Relaxed surfaces of Ge7Se12F4 (P-4)

Miller indices refer to the conventional cell with roughly a = 5.8 Å, c = 17.7 Å. A slab's termination, or an adsorbate's site, needn't be the most stable one. Unless it was free, the lattice is the bulk crystal's, which may come from another functional.

A (001) slab (4 F, 7 Ge and 12 Se atoms), relaxed in r2SCAN+rVV10:
23
Lattice="5.6051 0 0 0 5.6051 0 0 0 30.6698" pbc="T T F"
F 0.873 1.723 6.958
F 4.732 3.882 6.958
Ge 0 2.803 7.97
Se 4.152 1.332 9.055
Se 1.453 4.273 9.055
Ge 2.803 2.803 10.323
Se 1.358 1.418 11.587
Se 4.247 4.187 11.587
Ge 2.803 0 12.822
Se 4.201 1.436 14.082
Se 1.404 4.169 14.082
Ge 0 0 15.335
Se 1.436 1.404 16.588
Se 4.169 4.201 16.588
Ge 0 2.803 17.848
Se 4.187 1.358 19.082
Se 1.418 4.247 19.082
Ge 2.803 2.803 20.346
Se 1.332 1.453 21.615
Se 4.273 4.152 21.615
Ge 2.803 0 22.7
F 3.882 0.873 23.712
F 1.723 4.732 23.712

A (001) slab (8 F, 14 Ge and 24 Se atoms), relaxed in r2SCAN+rVV10 with the first 24 atoms held:
46
Lattice="5.6051 0 0 0 5.6051 0 0 0 48.5719" pbc="T T F"
Ge 0 0 15.335
Se 1.438 1.403 16.588
Se 4.167 4.202 16.588
Ge 0 2.803 17.845
Se 4.192 1.358 19.083
Se 1.413 4.247 19.083
Ge 2.803 2.803 20.341
Se 1.332 1.445 21.605
Se 4.273 4.16 21.605
Ge 2.803 0 22.706
F 3.869 0.899 23.72
F 1.736 4.707 23.72
F 0.899 1.736 24.852
F 4.707 3.869 24.852
Ge 0 2.803 25.866
Se 4.16 1.332 26.967
Se 1.445 4.273 26.967
Ge 2.803 2.803 28.231
Se 1.358 1.413 29.489
Se 4.247 4.192 29.489
Ge 2.803 0 30.727
Se 4.202 1.438 31.984
Se 1.403 4.167 31.984
Ge 0 0 33.237
F 0.873 1.723 6.958
F 4.732 3.882 6.958
Ge 0 2.803 7.97
Se 4.152 1.332 9.055
Se 1.453 4.273 9.055
Ge 2.803 2.803 10.323
Se 1.358 1.418 11.587
Se 4.247 4.187 11.587
Ge 2.803 0 12.822
Se 4.201 1.436 14.082
Se 1.404 4.169 14.082
Se 1.436 1.404 34.49
Se 4.169 4.201 34.49
Ge 0 2.803 35.75
Se 4.187 1.358 36.985
Se 1.418 4.247 36.985
Ge 2.803 2.803 38.248
Se 1.332 1.453 39.517
Se 4.273 4.152 39.517
Ge 2.803 0 40.602
F 3.882 0.873 41.614
F 1.723 4.732 41.614
